Relaxed surfaces of TmNi3As2 (Pmmn)

Miller indices refer to the conventional cell with roughly a = 10.9 Å, b = 3.8 Å, c = 12.6 Å. A slab's termination, or an adsorbate's site, needn't be the most stable one. Unless it was free, the lattice is the bulk crystal's, which may come from another functional.

A (311) slab (48 As, 72 Ni and 24 Tm atoms), relaxed in r2SCAN+rVV10:
144
Lattice="13.1365 0 0 -3.3258 15.3169 0 0 0 25.5922" pbc="T T F"
As 3.23 10.652 7.959
As 0.924 7.969 8.114
Ni 4.479 12.453 8.102
Ni 7.26 2.061 8.243
Ni 3.837 14.917 8.153
As 5.317 0.927 8.319
Ni 2.163 6.05 8.288
Tm 3.964 3.538 8.377
As 4.422 6.387 8.381
As 10.006 11.136 8.519
As 5.864 14.218 8.647
Ni 3.125 0.817 8.692
As 10.767 5.925 8.706
Tm 1.787 13.111 8.682
As 1.115 4.076 8.838
Ni 3.114 8.413 8.824
Ni 11.97 3.947 8.914
Ni 1.2 10.248 8.879
As 7.48 4.112 9.109
Tm -1.565 8.757 9.099
Ni -0.992 11.771 9.145
Tm 0.458 1.064 9.22
As 6.634 9.262 9.164
Ni 10.036 13.291 9.328
Ni -0.12 6.196 9.401
Tm 7.322 11.996 9.42
As -0.97 14.103 9.401
Ni 7.76 15.074 9.533
Tm 8.184 6.784 9.582
Ni 8.895 1.027 9.697
As 10.963 2.08 9.738
Ni 8.807 9.602 9.687
Ni 4.672 10.442 9.876
Ni 9.688 4.195 9.956
Ni 5.602 5.144 10.087
Ni 6.011 2.589 10.193
Ni 5.242 7.713 10.161
Ni 6.586 0.118 10.33
Ni 4.259 13.09 10.316
Ni 2.185 2.834 10.459
Ni 1.07 8.355 10.51
As 0.041 10.531 10.816
Tm 2.704 5.992 10.85
Ni 10.912 6.35 11.04
As 3.329 8.882 11.12
Tm 3.856 0.614 11.164
As 4.195 3.558 11.198
Ni 2.297 11.196 11.219
Ni 0.098 12.914 11.217
As 8.811 13.878 11.17
As 9.82 8.444 11.342
As 2.247 13.672 11.433
Tm -0.542 3.842 11.515
Tm 10.468 11.388 11.545
Ni -2.073 14.417 11.547
Ni 12.022 0.885 11.616
As 7.608 1.713 11.641
Ni 7.586 4.215 11.665
As -0.023 6.764 11.723
As 5.545 11.756 11.729
Ni 9.82 2.353 11.827
As 6.426 6.576 11.812
Tm 6.032 14.673 11.917
As 1.151 1.43 11.964
Ni -1.086 8.865 12.012
Tm 7.077 9.351 12.103
Ni 7.664 12.28 12.25
As 9.824 4.708 12.299
Ni 8.639 6.763 12.479
Ni 5.656 2.554 12.743
Ni 4.552 7.685 12.737
Ni 6.372 0.058 12.85
Ni 4.897 5.12 12.753
Ni 3.806 12.808 12.839
Ni 4.15 10.243 12.856
Ni 0.063 11.165 13.113
Ni 1.038 5.648 13.342
As -1.122 13.221 13.293
Tm 1.625 8.577 13.489
As 10.877 1.181 13.628
Ni 9.788 9.063 13.58
Tm 2.67 3.256 13.676
Ni 2.208 0.258 13.766
As 2.276 11.352 13.78
As 3.157 6.172 13.863
As 8.725 11.165 13.869
Ni 1.116 13.714 13.927
As 4.42 0.899 13.951
Ni 0.005 1.727 13.976
Ni 10.775 3.512 14.045
Tm 11.37 6.541 14.047
Tm 9.244 14.087 14.077
As 6.455 4.256 14.16
As -1.118 9.484 14.25
Tm 8.172 1.998 14.428
As -0.109 4.051 14.423
Ni 8.604 5.015 14.376
Ni 6.405 6.733 14.373
As 4.507 14.37 14.394
As 5.373 9.047 14.473
Ni -2.21 11.579 14.553
Tm 5.998 11.936 14.742
As 8.661 7.398 14.776
Ni 7.632 9.574 15.082
Ni 6.517 15.095 15.134
Ni 5.442 2.494 15.262
Ni 4.443 4.838 15.276
Ni 6.017 0.023 15.4
Ni 3.461 10.215 15.432
Ni 3.1 12.785 15.505
Ni -0.986 13.733 15.637
Ni 4.03 7.486 15.716
As 1.065 0.532 15.854
Ni 3.133 1.585 15.895
Ni -0.105 8.326 15.905
Tm 0.518 11.144 16.01
Ni 0.942 2.854 16.059
As 9.672 3.825 16.191
Tm 1.381 5.933 16.172
Ni 8.822 11.733 16.191
Ni 11.802 4.637 16.264
Tm 11.57 1.548 16.373
Ni 9.694 6.158 16.447
As 2.068 8.666 16.428
Tm 10.267 9.171 16.493
As 1.222 13.816 16.483
Ni 7.502 7.681 16.713
Ni 9.868 13.982 16.678
Ni 5.588 9.515 16.769
As 7.587 13.852 16.755
Ni 8.903 1.794 16.9
As 2.838 3.71 16.945
Tm 6.915 4.817 16.91
As -2.065 12.003 16.886
As -1.304 6.793 17.073
As 4.28 11.542 17.212
Tm 4.738 14.39 17.215
Ni 4.768 0.55 17.349
As 6.711 1.684 17.273
Ni 6.539 11.879 17.304
Ni 4.865 3.012 17.439
Ni 4.223 5.476 17.49
As 7.778 9.96 17.479
As 5.472 7.276 17.634

A (111) slab (36 As, 54 Ni and 18 Tm atoms), relaxed in r2SCAN+rVV10:
108
Lattice="11.3649 0 0 1.2814 13.0739 0 0 0 25.5158" pbc="T T F"
Tm 10.769 1.461 7.909
As 5.274 9.56 7.863
As 2.137 0.004 8.116
As 2.928 6.504 8.063
Tm 8.508 5.463 8.206
Ni 1.105 7.754 8.366
Ni 3.333 4.329 8.473
Ni 6.815 8.026 8.48
As 8.03 2.61 8.603
Ni 5.225 11.712 8.557
Ni 8.003 0.33 8.741
Ni 10.936 9.723 8.655
As 11.177 12.027 8.668
As 8.777 8.985 8.929
Ni 2.124 2.124 9
Ni 6.105 3.859 9.058
Tm 0.886 4.945 9.239
Ni 4.46 7.803 9.185
Ni 10.304 7.342 9.321
Tm 2.828 10.361 9.272
As 7.263 12.444 9.341
As 6.078 6.09 9.449
Ni 9.873 3.447 9.721
As 4.243 2.73 9.804
Ni 1.756 13.047 9.836
Ni 9.183 11.127 9.87
Ni 6.259 1.563 10.2
As 0.336 2.248 10.414
Ni 8.05 7.146 10.45
Ni 2.425 7.161 10.441
As 11.983 8.707 10.366
As 9.787 5.534 10.64
Tm 6.531 9.884 10.557
Ni 4.194 5.086 10.658
Ni 11.673 11.002 10.807
Tm 3.473 0.187 10.862
Tm 9.191 0.752 11.059
Ni 2.356 3.158 11.334
Tm 7.343 4.19 11.401
As 4.079 8.543 11.391
Ni 9.719 8.924 11.519
Ni 11.489 6.818 11.629
Ni 5.788 6.945 11.632
Ni 7.781 12.406 11.666
As 2.269 11.877 11.776
As 1.964 5.344 11.874
Ni 4.103 10.645 12.107
Ni 4.772 2.809 12.167
As 9.736 11.203 12.207
Ni 0.921 1.085 12.352
As 6.679 1.516 12.533
Tm 10.977 3.86 12.641
As 7.593 8.07 12.589
Ni 9.12 6.32 12.719
Ni 3.526 6.753 12.797
As 5.054 5.003 12.927
Tm 1.67 9.214 12.875
As 5.967 11.558 12.982
Ni 11.725 11.989 13.164
As 2.91 1.871 13.309
Ni 7.874 10.265 13.349
Ni 8.544 2.429 13.409
As 10.683 7.73 13.642
As 10.378 1.197 13.739
Ni 4.865 0.667 13.85
Ni 6.858 6.128 13.883
Ni 1.158 6.255 13.886
Ni 2.927 4.15 13.997
As 8.568 4.531 14.125
Tm 5.303 8.884 14.115
Ni 10.29 9.915 14.182
Tm 3.456 12.322 14.457
Ni 0.974 2.072 14.709
Tm 9.173 12.887 14.654
As 2.859 7.54 14.876
Ni 8.452 7.988 14.858
Tm 6.116 3.189 14.959
As 0.663 4.367 15.15
Ni 4.596 5.928 15.066
Ni 10.221 5.913 15.075
As 12.31 10.826 15.102
Ni 6.388 11.511 15.315
Ni 3.463 1.947 15.646
Ni 10.891 0.027 15.68
As 8.404 10.343 15.712
Ni 2.773 9.627 15.794
As 6.569 6.984 16.067
As 5.383 0.629 16.175
Tm 9.818 2.713 16.244
Ni 2.342 5.731 16.194
Ni 8.187 5.27 16.331
Tm 11.761 8.129 16.277
Ni 6.541 9.215 16.457
Ni 10.523 10.95 16.516
As 3.869 4.089 16.587
As 1.469 1.047 16.848
Ni 4.643 12.744 16.775
Ni 1.71 3.35 16.86
As 4.616 10.464 16.913
Ni 7.421 1.362 16.958
Ni 5.832 5.048 17.036
Ni 9.313 8.745 17.043
Ni 11.541 5.32 17.15
Tm 4.139 7.61 17.31
As 10.509 13.07 17.4
As 9.719 6.57 17.453
Tm 1.878 11.613 17.607
As 7.373 3.514 17.652
